Relaxed structures: Pbcn FeAl3Si2(110) on F-43m CuI(110)

2 cells of FeAl3Si2(110) on 6 of CuI(110), with [1-10] along [1-10]; the film is strained by −0.5% and −4.3% in the plane and +1.2% along its normal. The learned potential PET-MAD placed the film on the substrate, for up to three pairs of terminations. DFT then relaxed up to 6 Å on each side of the interface, with the rest of the substrate held and the rest of the film rigid, and the same atoms of each slab alone.

The interface (72 Al, 54 Cu, 24 Fe, 54 I and 48 Si atoms), relaxed in r2SCAN+rVV10:
252
Lattice="8.4643 0 0 0 17.9554 0 0 0 44.8" pbc="T T F"
I 2.1 1.431 6.659
I 6.332 1.431 6.659
I 2.1 7.417 6.659
I 6.332 7.417 6.659
I 2.1 13.402 6.659
I 6.332 13.402 6.659
Cu 4.214 0.667 7.851
Cu 8.446 0.667 7.851
Cu 4.214 6.653 7.851
Cu 8.446 6.653 7.851
Cu 4.214 12.638 7.851
Cu 8.446 12.638 7.851
Cu 2.138 2.717 8.842
Cu 6.37 2.717 8.842
Cu 2.138 8.703 8.842
Cu 6.37 8.703 8.842
Cu 2.138 14.688 8.842
Cu 6.37 14.688 8.842
I 0.013 4.346 8.974
I 4.246 4.346 8.974
I 0.013 10.332 8.974
I 4.246 10.332 8.974
I 0.013 16.317 8.974
I 4.246 16.317 8.974
Cu 0.006 5.941 10.975
Cu 4.238 5.941 10.975
Cu 0.006 11.926 10.975
Cu 4.238 11.926 10.975
Cu 0.006 17.911 10.975
Cu 4.238 17.911 10.975
I 2.12 1.448 11.097
I 6.353 1.448 11.097
I 2.12 7.433 11.097
I 6.353 7.433 11.097
I 2.12 13.419 11.097
I 6.353 13.419 11.097
Cu 2.116 2.993 13.171
Cu 6.348 2.993 13.171
I 0 4.489 13.171
I 4.232 4.489 13.171
Cu 2.116 8.978 13.171
Cu 6.348 8.978 13.171
I 0 10.474 13.171
I 4.232 10.474 13.171
Cu 2.116 14.963 13.171
Cu 6.348 14.963 13.171
I 0 16.459 13.171
I 4.232 16.459 13.171
Cu 0 0 15.287
Cu 4.232 0 15.287
I 2.116 1.496 15.287
I 6.348 1.496 15.287
Cu 0 5.985 15.287
Cu 4.232 5.985 15.287
I 2.116 7.481 15.287
I 6.348 7.481 15.287
Cu 0 11.97 15.287
Cu 4.232 11.97 15.287
I 2.116 13.467 15.287
I 6.348 13.467 15.287
Cu 2.116 2.993 17.403
Cu 6.348 2.993 17.403
I 0 4.489 17.403
I 4.232 4.489 17.403
Cu 2.116 8.978 17.403
Cu 6.348 8.978 17.403
I 0 10.474 17.403
I 4.232 10.474 17.403
Cu 2.116 14.963 17.403
Cu 6.348 14.963 17.403
I 0 16.459 17.403
I 4.232 16.459 17.403
I 2.089 1.464 19.479
I 6.32 1.454 19.491
I 2.1 7.425 19.478
I 6.333 7.42 19.458
Cu 4.221 11.951 19.542
Cu 8.444 11.952 19.541
I 2.097 13.435 19.465
I 6.328 13.448 19.47
Cu 4.22 5.903 19.609
Cu 8.447 5.902 19.609
Cu 4.194 17.9 19.584
Cu 8.441 17.904 19.582
Cu 6.354 3.128 21.435
Cu 6.278 9.069 21.427
Cu 2.044 9.167 21.361
Cu 2.122 3.087 21.477
Cu 2.03 14.974 21.528
Cu 6.258 15.073 21.474
I 4.18 10.518 21.656
I 8.376 10.523 21.659
I 4.12 16.444 21.694
I 8.401 16.443 21.688
I 0.008 4.505 21.762
I 4.234 4.504 21.761
I 6.372 1.241 23.509
I 6.384 7.506 23.548
I 2.161 7.576 23.538
I 5.979 13.427 23.548
I 2.139 1.417 23.586
I 1.747 13.362 23.573
Cu 0.191 0.428 24.965
Cu 4.119 0.483 24.964
Cu 8.34 8.342 24.999
Cu 4.443 8.384 24.998
Cu 8.007 13.373 25.115
Cu 3.815 13.49 25.109
Al 6.395 0.845 26.246
Al 6.411 9.728 26.224
Al 2.183 17.029 26.214
Al 2.164 7.977 26.262
Si 6.397 3.597 26.748
Si 6.409 12.603 26.679
Si 2.179 14.158 26.679
Si 2.166 5.212 26.753
Al 4.229 11.18 26.841
Al 8.461 15.577 26.834
Al 0.137 2.159 26.891
Al 4.185 2.218 26.875
Al 4.361 6.647 26.916
Al 8.426 6.587 26.894
Al 0.132 11.117 26.87
Al 4.369 15.638 26.871
Fe 0.109 8.862 27.344
Fe 4.34 8.943 27.342
Fe 0.109 17.817 27.324
Fe 4.341 17.896 27.328
Fe 4.219 4.431 27.523
Fe 8.45 4.371 27.522
Fe 0.02 13.342 27.494
Fe 4.253 13.412 27.498
Si 6.449 17.026 27.948
Si 2.213 0.724 28.018
Si 6.446 8.079 28.029
Si 2.216 9.735 27.968
Al 2.122 3.289 28.298
Al 6.356 5.509 28.302
Al 2.139 12.268 28.306
Al 6.372 14.491 28.311
Al 5.249 1.055 29.317
Al 1.018 7.744 29.329
Al 5.246 10.048 29.331
Al 1.012 16.705 29.321
Si 7.856 0.705 29.371
Al 7.498 3.26 29.422
Al 3.263 5.535 29.427
Si 3.623 8.095 29.381
Si 7.871 9.706 29.39
Al 7.513 12.241 29.409
Al 3.281 14.512 29.408
Si 3.639 17.048 29.378
Si 4.921 3.632 29.528
Si 0.689 5.164 29.53
Si 4.93 12.61 29.526
Si 0.699 14.142 29.524
Al 2.177 0.907 30.593
Al 6.41 7.883 30.599
Al 2.174 9.891 30.598
Al 6.408 16.86 30.585
Si 2.114 3.601 30.918
Si 6.347 5.192 30.92
Si 2.118 12.573 30.927
Si 6.351 14.174 30.927
Al 0.039 2.147 31.599
Al 4.274 2.155 31.592
Al 0.044 6.639 31.596
Al 4.27 6.647 31.599
Fe 0.097 8.88 31.587
Fe 4.329 8.895 31.585
Al 0.033 11.127 31.593
Al 4.271 11.134 31.599
Al 0.041 15.616 31.598
Al 4.266 15.624 31.59
Fe 0.097 17.855 31.579
Fe 4.33 17.871 31.581
Fe 4.212 4.397 31.706
Fe 8.446 4.396 31.707
Fe 4.212 13.375 31.706
Fe 8.446 13.374 31.707
Si 6.422 0.756 32.36
Si 2.191 8.038 32.365
Si 6.422 9.734 32.36
Si 2.191 17.015 32.365
Al 6.35 3.367 32.644
Al 2.121 5.424 32.643
Al 6.35 12.345 32.644
Al 2.121 14.402 32.643
Si 3.59 0.747 33.761
Al 1.013 0.987 33.798
Al 3.287 3.322 33.846
Si 0.698 3.557 33.84
Si 4.929 5.241 33.837
Al 7.515 5.476 33.844
Al 5.244 7.812 33.792
Si 7.822 8.052 33.762
Si 3.59 9.725 33.761
Al 1.013 9.965 33.798
Al 3.287 12.299 33.846
Si 0.698 12.535 33.84
Si 4.929 14.219 33.837
Al 7.515 14.454 33.844
Al 5.244 16.79 33.792
Si 7.822 17.029 33.762
Al 6.386 0.955 34.917
Al 2.154 7.839 34.918
Al 6.386 9.932 34.917
Al 2.154 16.817 34.918
Si 6.325 3.562 35.218
Si 2.096 5.231 35.22
Si 6.325 12.54 35.218
Si 2.096 14.209 35.22
Fe 0.073 8.886 35.849
Fe 4.304 8.884 35.845
Fe 0.073 17.864 35.849
Fe 4.304 17.862 35.845
Fe 4.202 4.396 35.942
Fe 8.433 4.397 35.942
Fe 4.202 13.373 35.942
Fe 8.433 13.375 35.942
Al 8.425 2.138 36.041
Al 4.198 6.654 36.038
Al 8.425 11.116 36.041
Al 4.198 15.632 36.038
Al 4.298 2.159 36.064
Al 0.069 6.631 36.067
Al 4.298 11.137 36.064
Al 0.069 15.609 36.067
Si 2.179 0.713 36.661
Si 6.412 8.079 36.663
Si 2.179 9.691 36.661
Si 6.412 17.057 36.663
Al 2.092 3.425 36.954
Al 6.327 5.368 36.952
Al 2.092 12.402 36.954
Al 6.327 14.346 36.952
Si 7.709 0.702 38.134
Si 3.477 8.095 38.13
Si 7.709 9.68 38.134
Si 3.477 17.073 38.13
Al 5.181 0.855 38.167
Al 7.586 3.39 38.2
Si 4.975 3.529 38.208
Si 0.742 5.267 38.213
Al 3.352 5.407 38.198
Al 0.949 7.943 38.17
Al 5.181 9.833 38.167
Al 7.586 12.368 38.2
Si 4.975 12.507 38.208
Si 0.742 14.245 38.213
Al 3.352 14.385 38.198
Al 0.949 16.92 38.17

The strained slab of Pbcn FeAl3Si2(110) alone (72 Al, 24 Fe and 48 Si atoms), relaxed in r2SCAN+rVV10:
144
Lattice="8.4643 0 0 0 17.9554 0 0 0 25.6" pbc="T T F"
Al 6.358 0.805 6.828
Al 2.126 7.944 6.829
Al 6.358 9.783 6.829
Al 2.126 16.922 6.829
Si 6.359 3.64 7.183
Si 2.126 5.108 7.184
Si 6.359 12.618 7.183
Si 2.126 14.086 7.184
Al 0.086 2.115 7.394
Al 4.181 2.185 7.36
Al 4.317 6.634 7.394
Al 8.415 6.564 7.361
Al 0.086 11.093 7.394
Al 4.181 11.163 7.36
Al 8.415 15.542 7.361
Al 4.317 15.611 7.394
Fe 0.073 8.82 7.846
Fe 4.305 8.908 7.846
Fe 0.073 17.797 7.846
Fe 4.305 17.885 7.846
Fe 8.414 4.337 8.006
Fe 4.182 4.411 8.006
Fe 8.414 13.315 8.006
Fe 4.182 13.389 8.006
Si 2.181 0.747 8.463
Si 6.412 8.002 8.461
Si 2.181 9.725 8.464
Si 6.412 16.98 8.461
Al 2.09 3.263 8.807
Al 6.322 5.485 8.806
Al 2.09 12.241 8.807
Al 6.322 14.463 8.806
Al 5.218 1.036 9.823
Al 0.984 7.713 9.823
Al 5.218 10.014 9.823
Al 0.984 16.691 9.823
Si 7.815 0.675 9.88
Al 7.453 3.234 9.912
Al 3.22 5.515 9.911
Si 3.583 8.074 9.879
Si 7.815 9.653 9.88
Al 7.453 12.212 9.912
Al 3.22 14.492 9.911
Si 3.583 17.052 9.879
Si 4.879 3.615 10.022
Si 0.647 5.134 10.022
Si 4.879 12.593 10.022
Si 0.647 14.112 10.022
Al 2.133 0.883 11.093
Al 6.366 7.864 11.091
Al 2.133 9.861 11.093
Al 6.366 16.841 11.091
Si 2.072 3.577 11.421
Si 6.305 5.171 11.422
Si 2.072 12.555 11.421
Si 6.305 14.149 11.422
Al 4.229 2.135 12.09
Al 8.458 2.124 12.096
Al 4.225 6.625 12.093
Al 8.463 6.614 12.092
Fe 0.057 8.855 12.088
Fe 4.289 8.873 12.088
Al 4.229 11.113 12.09
Al 8.458 11.102 12.096
Al 4.225 15.603 12.093
Al 8.463 15.592 12.091
Fe 0.057 17.832 12.088
Fe 4.289 17.85 12.088
Fe 4.168 4.375 12.206
Fe 8.402 4.374 12.207
Fe 4.168 13.352 12.206
Fe 8.402 13.352 12.207
Si 6.378 0.734 12.86
Si 2.147 8.015 12.865
Si 6.378 9.712 12.86
Si 2.147 16.993 12.865
Al 6.306 3.345 13.144
Al 2.077 5.402 13.144
Al 6.306 12.322 13.144
Al 2.077 14.38 13.144
Si 3.546 0.725 14.262
Al 0.97 0.965 14.299
Al 3.243 3.299 14.346
Si 0.654 3.535 14.34
Si 4.885 5.219 14.338
Al 7.471 5.453 14.344
Al 5.2 7.79 14.293
Si 7.778 8.029 14.263
Si 3.546 9.702 14.262
Al 0.97 9.943 14.299
Al 3.243 12.277 14.346
Si 0.654 12.512 14.34
Si 4.885 14.196 14.338
Al 7.471 14.431 14.344
Al 5.2 16.767 14.293
Si 7.778 17.007 14.263
Al 6.342 0.932 15.418
Al 2.11 7.817 15.418
Al 6.342 9.91 15.418
Al 2.11 16.795 15.418
Si 6.281 3.54 15.718
Si 2.052 5.209 15.72
Si 6.281 12.518 15.718
Si 2.052 14.187 15.72
Fe 0.029 8.864 16.35
Fe 4.26 8.861 16.346
Fe 0.029 17.841 16.35
Fe 4.26 17.839 16.346
Fe 4.159 4.373 16.443
Fe 8.389 4.375 16.442
Fe 4.159 13.351 16.443
Fe 8.389 13.352 16.442
Al 8.381 2.115 16.541
Al 4.154 6.632 16.538
Al 8.381 11.093 16.541
Al 4.154 15.61 16.538
Al 4.254 2.137 16.564
Al 0.025 6.609 16.567
Al 4.254 11.114 16.564
Al 0.025 15.587 16.567
Si 2.135 0.691 17.162
Si 6.368 8.057 17.163
Si 2.135 9.669 17.162
Si 6.368 17.034 17.163
Al 2.048 3.402 17.454
Al 6.283 5.346 17.453
Al 2.048 12.38 17.454
Al 6.283 14.323 17.453
Si 7.665 0.679 18.634
Si 3.433 8.072 18.63
Si 7.665 9.657 18.634
Si 3.433 17.05 18.63
Al 5.137 0.833 18.668
Al 7.542 3.368 18.701
Si 4.931 3.506 18.708
Si 0.698 5.244 18.713
Al 3.308 5.385 18.698
Al 0.905 7.92 18.67
Al 5.137 9.811 18.668
Al 7.542 12.345 18.701
Si 4.931 12.484 18.708
Si 0.698 14.222 18.713
Al 3.308 14.362 18.698
Al 0.905 16.898 18.67

The interface (72 Al, 54 Cu, 24 Fe, 54 I and 48 Si atoms), relaxed in r2SCAN+rVV10:
252
Lattice="8.4643 0 0 0 17.9554 0 0 0 44.8" pbc="T T F"
I 2.1 1.431 6.767
I 6.332 1.431 6.767
I 2.1 7.417 6.767
I 6.332 7.417 6.767
I 2.1 13.402 6.767
I 6.332 13.402 6.767
Cu 4.214 0.667 7.959
Cu 8.446 0.667 7.959
Cu 4.214 6.653 7.959
Cu 8.446 6.653 7.959
Cu 4.214 12.638 7.959
Cu 8.446 12.638 7.959
Cu 2.138 2.717 8.95
Cu 6.37 2.717 8.95
Cu 2.138 8.703 8.95
Cu 6.37 8.703 8.95
Cu 2.138 14.688 8.95
Cu 6.37 14.688 8.95
I 0.013 4.346 9.082
I 4.246 4.346 9.082
I 0.013 10.332 9.082
I 4.246 10.332 9.082
I 0.013 16.317 9.082
I 4.246 16.317 9.082
Cu 0.006 5.941 11.083
Cu 4.238 5.941 11.083
Cu 0.006 11.926 11.083
Cu 4.238 11.926 11.083
Cu 0.006 17.911 11.083
Cu 4.238 17.911 11.083
I 2.12 1.448 11.205
I 6.353 1.448 11.205
I 2.12 7.433 11.205
I 6.353 7.433 11.205
I 2.12 13.419 11.205
I 6.353 13.419 11.205
Cu 2.116 2.993 13.279
Cu 6.348 2.993 13.279
I 0 4.489 13.279
I 4.232 4.489 13.279
Cu 2.116 8.978 13.279
Cu 6.348 8.978 13.279
I 0 10.474 13.279
I 4.232 10.474 13.279
Cu 2.116 14.963 13.279
Cu 6.348 14.963 13.279
I 0 16.459 13.279
I 4.232 16.459 13.279
Cu 0 0 15.395
Cu 4.232 0 15.395
I 2.116 1.496 15.395
I 6.348 1.496 15.395
Cu 0 5.985 15.395
Cu 4.232 5.985 15.395
I 2.116 7.481 15.395
I 6.348 7.481 15.395
Cu 0 11.97 15.395
Cu 4.232 11.97 15.395
I 2.116 13.467 15.395
I 6.348 13.467 15.395
Cu 2.116 2.993 17.511
Cu 6.348 2.993 17.511
I 0 4.489 17.511
I 4.232 4.489 17.511
Cu 2.116 8.978 17.511
Cu 6.348 8.978 17.511
I 0 10.474 17.511
I 4.232 10.474 17.511
Cu 2.116 14.963 17.511
Cu 6.348 14.963 17.511
I 0 16.459 17.511
I 4.232 16.459 17.511
I 2.115 7.374 19.544
I 6.349 7.431 19.524
I 6.335 13.382 19.492
I 2.108 1.474 19.585
I 6.334 1.462 19.61
Cu 0.018 11.975 19.619
I 2.127 13.435 19.561
Cu 4.265 5.867 19.736
Cu 4.211 11.916 19.671
Cu 4.221 17.927 19.669
Cu 8.45 17.944 19.653
Cu 8.434 5.867 19.764
Cu 2.067 9.089 21.428
Cu 6.313 9.224 21.392
Cu 6.43 14.994 21.468
Cu 2.153 3.054 21.661
Cu 2.139 14.879 21.666
I 4.273 16.328 21.737
Cu 6.233 2.788 21.833
I 0.006 10.579 21.78
I 0.058 16.399 21.755
I 8.381 4.33 21.917
I 4.261 4.456 21.884
I 4.14 10.535 21.855
I 6.378 7.494 23.304
I 6.36 13.263 23.41
I 2.284 1.203 23.453
I 1.787 7.483 23.453
I 6.388 1.007 23.8
I 2.084 13.562 23.835
Cu 8.2 5.593 24.265
Cu 0.037 11.874 24.262
Cu 4.166 11.957 24.315
Cu 4.162 7.29 24.426
Cu 7.769 16.772 24.4
Cu 4.724 16.939 24.355
Al 3.151 1.819 25.937
Al 7.42 3.71 26.122
Al 0.887 8.201 26.204
Al 3.238 10.663 26.224
Al 5.112 15.174 26.203
Al 0.868 17.357 26.213
Al 5.103 6.103 26.311
Si 0.686 10.852 26.273
Al 7.447 12.736 26.292
Si 7.705 15.382 26.284
Si 3.443 17.107 26.257
Si 4.861 3.488 26.4
Si 7.658 6.312 26.373
Si 3.466 8.047 26.447
Si 4.928 12.511 26.444
Si 0.643 2.02 26.462
Al 6.309 8.193 27.546
Al 2.072 15.236 27.48
Al 6.316 17.216 27.549
Al 2.088 6.215 27.587
Si 2.052 3.509 27.829
Si 6.253 10.882 27.783
Si 2.011 12.5 27.781
Si 6.246 1.966 27.879
Al 4.073 0.556 28.282
Al 8.319 4.938 28.417
Al 0.014 9.442 28.412
Al 8.457 0.494 28.494
Al 4.229 4.981 28.507
Fe 0.006 7.191 28.538
Al 4.132 9.483 28.496
Al 8.38 13.949 28.45
Al 4.187 13.983 28.456
Fe 4.217 16.239 28.463
Fe 8.46 16.199 28.475
Fe 4.244 7.236 28.563
Fe 4.109 11.731 28.584
Fe 8.351 11.686 28.558
Fe 8.348 2.715 28.678
Fe 4.139 2.769 28.706
Si 6.32 15.36 29.247
Si 2.104 17.055 29.248
Si 6.341 6.386 29.301
Si 2.094 8.064 29.292
Al 6.257 12.752 29.543
Al 2.054 1.684 29.594
Al 6.265 3.796 29.627
Al 2.014 10.673 29.569
Al 0.918 6.101 30.643
Al 0.913 15.119 30.635
Si 3.522 15.376 30.64
Si 7.738 17.032 30.645
Al 5.118 17.324 30.598
Al 7.4 1.643 30.733
Al 3.177 3.824 30.739
Si 3.523 6.391 30.675
Si 7.774 8.049 30.657
Al 5.159 8.318 30.666
Al 7.416 10.609 30.688
Si 4.821 10.88 30.741
Si 0.57 12.56 30.724
Al 3.167 12.803 30.703
Si 4.809 1.895 30.762
Si 0.585 3.559 30.763
Al 6.309 6.195 31.869
Al 2.075 8.249 31.867
Al 6.309 15.173 31.869
Al 2.075 17.227 31.867
Si 2.005 1.886 32.149
Si 6.24 3.583 32.15
Si 2.005 10.864 32.149
Si 6.24 12.561 32.15
Fe 4.215 7.224 32.806
Fe 8.447 7.223 32.805
Fe 4.215 16.202 32.806
Fe 8.447 16.201 32.805
Al 4.158 0.49 32.86
Al 8.395 0.491 32.864
Fe 4.106 2.735 32.916
Fe 8.34 2.735 32.918
Al 4.162 4.978 32.857
Al 8.398 4.98 32.861
Al 4.158 9.468 32.86
Al 8.395 9.468 32.864
Fe 4.106 11.713 32.916
Fe 8.34 11.712 32.918
Al 4.162 13.955 32.857
Al 8.398 13.958 32.861
Si 2.071 6.417 33.568
Si 6.302 8.029 33.568
Si 2.071 15.394 33.568
Si 6.302 17.006 33.568
Al 6.262 1.729 33.887
Al 2.032 3.742 33.883
Al 6.262 10.706 33.887
Al 2.032 12.72 33.883
Si 7.718 6.432 34.947
Si 3.488 8.021 34.945
Si 7.718 15.41 34.947
Si 3.488 16.999 34.945
Al 5.148 6.108 35.042
Al 0.92 8.343 35.044
Al 5.148 15.086 35.042
Al 0.92 17.32 35.044
Al 3.175 1.603 35.12
Si 0.57 1.922 35.072
Si 4.803 3.552 35.07
Al 7.405 3.872 35.12
Al 3.175 10.581 35.12
Si 0.57 10.9 35.072
Si 4.803 12.529 35.07
Al 7.405 12.849 35.12
Al 2.049 6.093 36.1
Al 6.282 8.351 36.104
Al 2.049 15.071 36.1
Al 6.282 17.328 36.104
Si 1.981 3.596 36.449
Si 1.981 12.574 36.449
Si 6.21 1.869 36.451
Si 6.21 10.847 36.451
Fe 4.183 7.209 36.956
Fe 8.419 7.238 36.955
Fe 4.183 16.187 36.956
Fe 8.419 16.216 36.955
Fe 4.094 2.709 37.104
Fe 8.329 2.759 37.105
Fe 4.094 11.687 37.104
Fe 8.329 11.737 37.105
Al 4.202 0.457 37.51
Al 8.31 0.495 37.462
Al 4.077 4.974 37.461
Al 8.443 5.011 37.519
Al 4.202 9.434 37.51
Al 8.31 9.473 37.462
Al 4.077 13.952 37.461
Al 8.443 13.989 37.519
Si 6.263 6.481 37.69
Si 2.031 7.958 37.691
Si 6.263 15.459 37.69
Si 2.031 16.936 37.691
Al 2.015 1.843 38.112
Al 6.25 3.639 38.096
Al 2.015 10.82 38.112
Al 6.25 12.617 38.096

The strained slab of Pbcn FeAl3Si2(110) alone (72 Al, 24 Fe and 48 Si atoms), relaxed in r2SCAN+rVV10:
144
Lattice="8.4643 0 0 0 17.9554 0 0 0 25.6" pbc="T T F"
Al 3.262 1.787 6.847
Al 7.495 3.675 6.846
Al 5.086 6.213 6.829
Si 7.715 6.352 6.814
Si 3.483 8.088 6.815
Al 0.854 8.227 6.83
Al 3.262 10.765 6.847
Al 7.495 12.652 6.846
Al 5.086 15.191 6.829
Si 7.715 15.33 6.814
Si 3.483 17.065 6.815
Al 0.854 17.204 6.83
Si 0.703 1.926 6.913
Si 4.935 3.535 6.913
Si 0.703 10.904 6.913
Si 4.935 12.513 6.913
Al 2.107 6.248 8.152
Al 6.339 8.191 8.152
Al 2.107 15.226 8.152
Al 6.339 17.169 8.152
Si 6.252 1.928 8.439
Si 2.02 3.534 8.439
Si 6.252 10.906 8.439
Si 2.02 12.512 8.439
Al 0.021 0.483 9.032
Al 4.11 0.49 8.998
Al 4.255 4.979 9.031
Al 8.342 4.972 8.997
Al 0.021 9.46 9.032
Al 4.11 9.467 8.998
Al 8.342 13.95 8.997
Al 4.255 13.957 9.031
Fe 0.005 7.208 9.123
Fe 4.238 7.231 9.123
Fe 0.005 16.186 9.123
Fe 4.238 16.209 9.123
Fe 4.129 2.746 9.214
Fe 8.361 2.716 9.214
Fe 4.129 11.724 9.214
Fe 8.361 11.694 9.214
Si 6.336 6.374 9.877
Si 2.104 8.065 9.876
Si 6.336 15.352 9.877
Si 2.104 17.043 9.876
Al 2.042 1.678 10.183
Al 6.275 3.783 10.184
Al 2.042 10.656 10.183
Al 6.275 12.761 10.184
Al 0.913 6.117 11.232
Si 3.534 6.387 11.248
Si 7.766 8.053 11.249
Al 5.146 8.322 11.234
Al 0.913 15.095 11.232
Si 3.534 15.364 11.248
Si 7.766 17.031 11.249
Al 5.146 17.3 11.234
Al 7.417 1.634 11.303
Si 4.816 1.892 11.338
Si 0.583 3.571 11.337
Al 3.184 3.827 11.301
Al 7.417 10.612 11.303
Si 4.816 10.87 11.338
Si 0.583 12.549 11.337
Al 3.184 12.805 11.301
Al 6.315 6.192 12.462
Al 2.081 8.246 12.46
Al 6.315 15.169 12.462
Al 2.081 17.224 12.46
Si 2.011 1.883 12.742
Si 6.246 3.58 12.743
Si 2.011 10.861 12.742
Si 6.246 12.557 12.743
Fe 4.221 7.221 13.399
Fe 8.453 7.22 13.398
Fe 4.221 16.198 13.399
Fe 8.453 16.198 13.398
Al 4.164 0.487 13.453
Al 8.401 0.487 13.457
Fe 4.112 2.732 13.509
Fe 8.346 2.731 13.511
Al 4.168 4.974 13.45
Al 8.404 4.977 13.454
Al 4.164 9.464 13.453
Al 8.401 9.465 13.457
Fe 4.112 11.71 13.509
Fe 8.346 11.709 13.511
Al 4.168 13.952 13.45
Al 8.404 13.954 13.454
Si 2.077 6.413 14.161
Si 6.308 8.025 14.161
Si 2.077 15.391 14.161
Si 6.308 17.003 14.161
Al 6.268 1.725 14.48
Al 2.038 3.739 14.476
Al 6.268 10.703 14.48
Al 2.038 12.717 14.476
Si 7.724 6.429 15.54
Si 3.494 8.018 15.538
Si 7.724 15.406 15.54
Si 3.494 16.995 15.538
Al 5.154 6.105 15.635
Al 0.926 8.339 15.637
Al 5.154 15.083 15.635
Al 0.926 17.317 15.637
Al 3.18 1.6 15.713
Si 0.576 1.919 15.665
Si 4.809 3.548 15.663
Al 7.411 3.868 15.713
Al 3.18 10.578 15.713
Si 0.576 10.896 15.665
Si 4.809 12.526 15.663
Al 7.411 12.846 15.713
Al 2.055 6.09 16.693
Al 6.288 8.347 16.697
Al 2.055 15.067 16.693
Al 6.288 17.325 16.697
Si 6.216 1.866 17.044
Si 1.987 3.593 17.042
Si 6.216 10.844 17.044
Si 1.987 12.571 17.042
Fe 4.189 7.205 17.549
Fe 8.425 7.235 17.548
Fe 4.189 16.183 17.549
Fe 8.425 16.213 17.548
Fe 4.1 2.706 17.697
Fe 8.335 2.756 17.698
Fe 4.1 11.683 17.697
Fe 8.335 11.733 17.698
Al 4.208 0.453 18.103
Al 8.316 0.491 18.055
Al 4.083 4.971 18.054
Al 8.449 5.008 18.112
Al 4.208 9.431 18.103
Al 8.316 9.469 18.055
Al 4.083 13.948 18.054
Al 8.449 13.986 18.112
Si 6.269 6.478 18.283
Si 2.037 7.954 18.284
Si 6.269 15.455 18.283
Si 2.037 16.932 18.284
Al 2.021 1.839 18.705
Al 6.256 3.635 18.689
Al 2.021 10.817 18.705
Al 6.256 12.613 18.689
